Relaxed surfaces of NbTa3Gd4Ti4Ca4O28 (P2/m)

Miller indices refer to the conventional cell with roughly a = 7.4 Å, b = 7.2 Å, c = 10.3 Å, beta = 90.0°. A slab's termination, or an adsorbate's site, needn't be the most stable one. Unless it was free, the lattice is the bulk crystal's, which may come from another functional.

A (100) slab (8 Ca, 8 Gd, 2 Nb, 56 O, 6 Ta and 8 Ti atoms), relaxed in r2SCAN with the first 40 atoms held:
88
Lattice="7.1923 0 0 0 10.2801 0 0 0 30.9352" pbc="T T F"
O 1.448 1.271 12.198
O 5.744 1.271 12.198
O 2.149 3.869 12.197
O 5.044 3.869 12.197
O 3.596 1.832 13.627
Ti 1.798 2.571 13.626
Ti 5.394 2.571 13.626
O 0 3.31 13.627
O 3.596 5.89 13.627
O 0 6.374 13.627
Ca 1.797 7.712 13.629
Ca 5.396 7.712 13.629
O 3.596 9.046 13.627
O 0 9.526 13.623
O 1.447 1.271 15.056
O 5.745 1.271 15.056
O 2.149 3.869 15.058
O 5.044 3.869 15.058
Nb 0 0 15.468
Gd 3.596 0 15.468
Gd 0 5.14 15.468
Ta 3.596 5.14 15.468
O 2.149 6.412 15.879
O 5.044 6.412 15.879
O 1.447 9.009 15.881
O 5.745 9.009 15.881
O 0 0.755 17.314
O 3.596 1.234 17.31
Ca 1.797 2.568 17.308
Ca 5.396 2.568 17.308
O 0 3.906 17.31
O 3.596 4.39 17.31
O 0 6.971 17.31
Ti 1.798 7.709 17.311
Ti 5.394 7.709 17.311
O 3.596 8.449 17.31
O 2.149 6.411 18.74
O 5.044 6.411 18.74
O 1.448 9.01 18.738
O 5.744 9.01 18.738
O 1.525 0.976 7.654
O 5.667 0.976 7.654
Nb 0 0.077 8.219
Gd 3.596 9.966 8.249
O 1.41 8.824 8.501
O 5.783 8.824 8.501
O 3.596 8.213 9.759
O 3.596 1.023 9.881
Ca 1.822 2.615 9.862
Ca 5.37 2.615 9.862
O 3.596 4.162 9.924
O 0 0.742 9.978
O 0 3.737 10.037
O 0 7.021 10.023
Ti 1.706 7.816 10.066
Ti 5.486 7.816 10.066
O 2.16 6.373 11.249
O 5.032 6.373 11.249
O 1.494 9.054 11.413
O 5.698 9.054 11.413
Ta 3.596 5.038 11.574
Gd 0 5.123 11.647
Ta 0 0.06 11.872
Gd 3.596 0.139 11.921
Gd 0 5.288 19.013
Ta 3.596 5.202 19.06
Gd 3.596 10.25 19.29
Ta 0 10.165 19.37
O 2.102 3.912 19.525
O 5.09 3.912 19.525
O 1.432 1.23 19.697
O 5.76 1.23 19.697
O 3.596 1.883 20.914
Ti 1.887 2.672 20.869
Ti 5.305 2.672 20.869
O 3.596 8.873 20.907
O 3.596 5.875 20.958
O 0 9.296 21.022
O 0 6.169 21.051
Ca 1.776 7.749 21.134
Ca 5.416 7.749 21.134
O 0 3.073 21.202
O 2.206 3.69 22.438
O 4.986 3.69 22.438
Gd 0 4.855 22.696
Ta 3.596 5.2 22.7
O 2.061 6.134 23.253
O 5.131 6.134 23.253

A (100) slab (8 Ca, 8 Gd, 2 Nb, 56 O, 6 Ta and 8 Ti atoms), relaxed in r2SCAN with the first 30 atoms held:
88
Lattice="7.1923 0 0 0 10.2801 0 0 0 28.6848" pbc="T T F"
Ta 0 0 11.785
Gd 3.596 0 11.785
Gd 0 5.14 11.785
Ta 3.596 5.14 11.785
O 1.448 1.271 12.198
O 5.744 1.271 12.198
O 2.149 3.869 12.197
O 5.044 3.869 12.197
O 3.596 1.832 13.627
Ti 1.798 2.571 13.626
Ti 5.394 2.571 13.626
O 0 3.31 13.627
O 3.596 5.89 13.627
O 0 6.374 13.627
Ca 1.797 7.712 13.629
Ca 5.396 7.712 13.629
O 3.596 9.046 13.627
O 0 9.526 13.623
O 1.447 1.271 15.056
O 5.745 1.271 15.056
O 2.149 3.869 15.058
O 5.044 3.869 15.058
Nb 0 0 15.468
Gd 3.596 0 15.468
Gd 0 5.14 15.468
Ta 3.596 5.14 15.468
O 2.149 6.412 15.879
O 5.044 6.412 15.879
O 1.447 9.009 15.881
O 5.745 9.009 15.881
O 1.547 1.053 7.625
O 5.646 1.053 7.625
O 2.042 4.076 7.642
O 5.15 4.076 7.642
Nb 0 0.183 8.198
Ta 3.596 4.969 8.216
Gd 0 5.308 8.206
Gd 3.596 10.081 8.213
O 2.252 6.462 8.491
O 4.94 6.462 8.491
O 1.359 8.958 8.492
O 5.833 8.958 8.492
Ca 1.797 2.568 9.677
Ca 5.395 2.568 9.677
O 3.596 1.16 9.822
O 0 3.97 9.832
Ti 1.795 7.712 9.809
Ti 5.397 7.712 9.809
O 0 0.927 9.93
O 3.596 4.213 9.931
O 0 6.888 9.894
O 3.596 8.525 9.905
O 2.159 6.38 11.33
O 5.034 6.38 11.33
O 1.436 9.037 11.329
O 5.756 9.037 11.329
Ca 1.798 2.569 17.201
Ca 5.394 2.569 17.201
Ti 1.798 7.711 17.243
Ti 5.395 7.711 17.243
O 0 0.727 17.311
O 3.596 1.232 17.275
O 0 3.906 17.274
O 3.596 4.411 17.312
O 0 6.975 17.287
O 3.596 8.444 17.288
O 2.168 6.431 18.701
O 5.024 6.431 18.701
O 1.428 8.989 18.701
O 5.765 8.989 18.701
Gd 0 5.338 19.074
Gd 3.596 10.08 19.075
Ta 3.596 5.278 19.281
Ta 0 10.14 19.286
O 1.576 1.225 19.588
O 5.616 1.225 19.588
O 2.019 3.913 19.586
O 5.173 3.913 19.586
Ti 1.798 2.57 20.754
Ti 5.394 2.57 20.754
O 0 6.429 20.848
O 3.596 8.987 20.848
Ca 1.799 7.707 20.902
Ca 5.393 7.707 20.902
O 3.596 5.964 20.972
O 0 9.452 20.974
O 3.596 2.372 21.346
O 0 2.768 21.346

A (101) slab (8 Ca, 8 Gd, 2 Nb, 56 O, 6 Ta and 8 Ti atoms, net moment 0.3 μB), relaxed in r2SCAN with the first 38 atoms held:
88
Lattice="7.1923 0 0 0 12.6468 0 0 0 27.3702" pbc="T T F"
O 1.447 0.793 11.542
O 5.745 0.793 11.542
O 2.149 7.117 11.543
O 5.044 7.117 11.543
O 3.596 4.641 11.557
O 0 10.959 11.557
O 0 4.248 11.839
O 3.596 10.571 11.839
Nb 0 0 12.617
Gd 3.596 0 12.617
Ca 1.797 3.159 12.617
Ca 5.396 3.159 12.617
Gd 0 6.323 12.617
Ta 3.596 6.323 12.617
Ca 1.797 9.488 12.618
Ca 5.396 9.488 12.618
O 3.596 2.075 13.395
O 0 8.399 13.395
O 0 1.688 13.678
O 2.149 5.53 13.692
O 5.044 5.53 13.692
O 3.596 8.005 13.677
O 1.447 11.854 13.692
O 5.745 11.854 13.692
O 1.448 3.419 15.207
O 5.744 3.419 15.207
O 0 5.908 15.181
O 2.149 9.741 15.204
O 5.044 9.741 15.204
O 3.596 12.23 15.181
Ta 0 2.145 15.611
Gd 3.596 2.145 15.611
Ti 1.798 5.307 15.61
Ti 5.394 5.307 15.61
Gd 0 8.469 15.611
Ta 3.596 8.469 15.611
Ti 1.798 11.63 15.613
Ti 5.394 11.63 15.613
O 0 9.669 7.853
O 3.596 7.914 9.144
O 0 1.687 9.248
O 2.143 5.468 9.164
O 5.049 5.468 9.164
O 1.468 11.848 9.153
O 5.725 11.848 9.153
Ta 0 10.491 9.408
Gd 0 4.137 9.634
O 2.208 2.917 9.701
O 4.985 2.917 9.701
Ta 3.596 4.322 9.72
Gd 3.596 10.521 9.699
Ti 1.726 0.958 9.769
Ti 5.467 0.958 9.769
O 0 6.861 9.812
Ti 1.849 7.435 9.769
Ti 5.343 7.435 9.769
O 3.596 0.484 9.905
O 1.553 9.278 10.054
O 5.639 9.278 10.054
O 1.444 0.895 15.854
O 5.749 0.895 15.854
O 2.148 7.187 15.883
O 5.044 7.187 15.883
O 3.596 4.705 15.968
O 0 10.998 15.96
O 1.367 5.147 17.446
O 5.826 5.147 17.446
O 3.596 8.938 17.45
O 2.185 11.474 17.41
O 5.007 11.474 17.41
O 0 2.437 17.551
O 3.596 2.222 17.756
O 0 8.45 17.768
Gd 3.596 4.416 18.503
Ca 1.962 7.676 18.529
Ca 5.231 7.676 18.529
Gd 0 10.668 18.504
Nb 0 4.01 18.584
Ca 1.872 1.018 18.713
Ca 5.32 1.018 18.713
Ta 3.596 10.704 18.81
O 3.596 6.398 19.183
O 0 12.643 19.206
O 2.049 9.822 19.478
O 5.143 9.822 19.478
O 1.502 3.61 19.567
O 5.69 3.61 19.567
O 3.596 12.389 19.597

A (011) slab (8 Ca, 8 Gd, 2 Nb, 56 O, 6 Ta and 8 Ti atoms, net moment 0.2 μB), relaxed in r2SCAN with the first 38 atoms held:
88
Lattice="7.3662 0 0 0 12.5463 0 0 0 27.1658" pbc="T T F"
Nb 0 0 11.686
Ta 3.683 0 11.686
Ti 1.843 3.137 11.687
Ca 5.526 3.134 11.686
Ta 0 6.273 11.686
Ta 3.683 6.273 11.686
Ca 1.84 9.412 11.686
Ti 5.523 9.409 11.685
O 5.521 0.618 12.119
O 0.411 4.402 12.143
O 3.272 4.402 12.143
O 1.842 6.888 12.116
O 4.096 10.675 12.144
O 6.954 10.675 12.144
O 0.412 0.211 13.6
O 3.27 0.211 13.601
O 1.841 2.712 13.583
O 4.094 6.485 13.601
O 6.956 6.485 13.601
O 5.525 8.984 13.583
O 5.525 3.201 13.925
O 1.841 9.474 13.925
Ti 1.843 1.076 14.633
Ca 5.526 1.075 14.63
Gd 0 4.212 14.633
Gd 3.683 4.212 14.633
Ca 1.84 7.349 14.635
Ti 5.523 7.348 14.632
Gd 0 10.485 14.633
Gd 3.683 10.485 14.633
O 1.842 5.223 15.34
O 5.525 11.496 15.34
O 0.411 1.938 15.664
O 3.272 1.938 15.664
O 5.525 5.712 15.682
O 4.096 8.213 15.664
O 6.954 8.212 15.665
O 1.841 11.986 15.683
O 0.361 4.326 7.844
O 3.323 4.328 7.843
O 1.837 7.023 7.794
O 4.044 10.507 7.857
O 6.988 10.522 7.877
O 5.527 7.337 8.129
O 1.839 1.119 8.191
Ti 1.841 5.262 8.436
Ca 5.527 5.172 8.539
Ca 1.838 11.475 8.648
Gd 0.036 8.27 8.71
Gd 3.634 8.261 8.692
Ti 5.504 11.097 8.714
Gd 0.194 2.327 8.919
Gd 3.492 2.322 8.911
O 5.524 3.023 9.459
O 1.839 9.362 9.522
O 4.158 12.395 9.826
O 6.896 12.403 9.845
O 1.847 3.59 9.89
O 0.389 6.105 9.851
O 3.293 6.108 9.851
O 5.509 9.676 9.868
O 0.413 1.904 11.336
O 3.273 1.897 11.333
O 1.847 11.929 11.345
O 5.524 5.633 11.414
O 4.089 8.167 11.415
O 6.961 8.17 11.399
O 7.038 4.099 17.146
O 5.511 1.47 17.215
Ta 3.657 2.067 17.446
O 4.22 3.964 17.387
Ti 5.607 5.292 17.42
O 0.473 10.225 17.395
O 3.237 10.23 17.439
Ti 1.836 11.661 17.444
O 1.863 7.84 17.52
Ta 3.774 8.342 17.481
Nb 7.28 8.353 17.483
Ca 1.806 5.19 17.62
Ca 5.578 11.656 17.616
Ta 0.014 2.157 17.803
O 0.469 0.218 18.052
O 3.275 0.268 18.061
O 1.938 2.764 18.066
O 4.177 6.564 18.062
O 6.957 6.567 18.102
O 5.531 9.012 18.128
O 6.708 2.572 19.378

A (112) slab (12 Ca, 12 Gd, 3 Nb, 84 O, 9 Ta and 12 Ti atoms), relaxed in r2SCAN with the first 52 atoms held:
132
Lattice="10.2951 0 0 -0.2458 14.5468 0 0 0 27.0598" pbc="T T F"
Ca 5.086 0.007 11.705
Ti 10.233 0.004 11.704
Nb 5.025 3.641 11.705
Gd 10.172 3.641 11.705
Ca 4.963 7.275 11.706
Ti 10.112 7.278 11.706
Ta 4.902 10.914 11.705
Gd 10.049 10.914 11.705
O 8.967 1.452 12.096
O 6.345 2.196 12.082
O 6.331 5.068 12.076
O 8.854 5.846 12.092
O 8.842 8.725 12.095
O 6.219 9.474 12.084
O 6.207 12.342 12.076
O 8.732 13.118 12.091
O 0.716 0.039 13.508
Gd 2.512 1.82 13.524
Ta 7.66 1.82 13.524
O 1.195 3.603 13.488
O 4.308 3.602 13.54
O 8.376 3.656 13.486
Ca 2.453 5.456 13.523
Ti 7.599 5.457 13.525
O 0.594 7.311 13.508
Gd 2.389 9.094 13.524
Ta 7.537 9.094 13.524
O 1.072 10.876 13.488
O 4.185 10.877 13.54
O 8.254 10.928 13.489
Ca 2.326 12.732 13.525
Ti 7.475 12.731 13.522
O 3.83 0.038 13.56
O 3.707 7.312 13.56
O 6.82 7.26 13.559
O 6.698 14.532 13.561
O 8.975 1.445 14.965
O 6.352 2.189 14.951
O 6.342 5.07 14.956
O 8.867 5.846 14.972
O 8.855 8.713 14.963
O 6.232 9.463 14.952
O 6.22 12.342 14.955
O 8.743 13.12 14.971
Nb 0 0 15.342
Gd 5.148 0 15.342
Ca -0.061 3.634 15.342
Ti 5.087 3.637 15.343
Ta -0.123 7.273 15.342
Gd 5.025 7.273 15.342
Ca -0.185 10.913 15.342
Ti 4.962 10.91 15.341
O 9.172 1.444 7.539
O 9.046 8.713 7.532
O 8.955 5.735 7.77
O 8.831 12.995 7.8
Ca -0.007 3.539 8.105
Ca -0.136 10.848 8.108
Nb 9.932 7.254 8.163
Ta 9.832 14.528 8.181
O 1.27 5.858 8.369
O 1.146 13.153 8.368
O 1.331 1.35 8.51
O 1.209 8.642 8.505
O 1.981 3.634 9.702
O 1.856 10.92 9.696
O 3.249 0.031 9.9
Ca 7.476 1.858 9.901
O 9.019 3.611 9.886
Ta 2.315 5.57 9.936
O 3.118 7.304 9.901
Ca 7.345 9.138 9.913
O 8.895 10.877 9.889
O 5.75 10.96 9.943
Gd 7.334 12.69 9.941
Ta 2.2 12.843 9.939
O 9.499 0.031 9.953
Ti 2.358 1.74 9.976
O 5.868 3.685 9.954
Gd 7.464 5.424 9.974
O 6.384 7.198 9.987
O 9.377 7.289 9.955
Ti 2.228 9.011 9.963
O 6.262 14.472 9.985
O 1.169 1.502 11.346
O 3.703 5.098 11.278
O 1.066 5.778 11.308
O 1.045 8.777 11.345
O 3.585 9.478 11.348
O 3.585 12.37 11.276
O 0.947 13.055 11.305
O 3.706 2.195 11.355
O 1.28 1.498 15.685
O 3.819 2.172 15.719
O 1.175 5.771 15.714
O 1.156 8.762 15.689
O 3.694 9.445 15.714
O 1.055 13.027 15.711
O 3.813 5.107 15.806
O 3.693 12.379 15.809
O 6.441 7.186 17.017
O 6.324 14.46 17.014
Ti 2.475 1.742 17.081
Ca 7.554 1.868 17.15
O 6 3.679 17.054
Gd 7.531 5.356 17.078
Ta 2.412 5.556 17.116
O 9.491 7.264 17.122
Ti 2.357 9.015 17.084
Ca 7.434 9.136 17.148
O 5.878 10.951 17.053
Gd 7.405 12.624 17.079
Ta 2.287 12.827 17.115
O 9.389 14.541 17.117
O 3.362 0.021 17.16
O 9.134 3.58 17.233
O 3.244 7.296 17.164
O 9.015 10.85 17.235
O 2.083 3.638 17.414
O 1.97 10.906 17.425
O 1.411 1.417 18.519
O 1.283 8.683 18.513
O 1.333 5.84 18.65
O 1.206 13.111 18.65
Gd 0.101 3.467 18.884
Ti 9.999 7.212 18.902
Gd -0.017 10.726 18.885
Ti 9.879 14.49 18.906
O 9.066 5.705 19.226
O 8.932 12.992 19.218
O 9.286 1.478 19.397
O 9.168 8.747 19.408
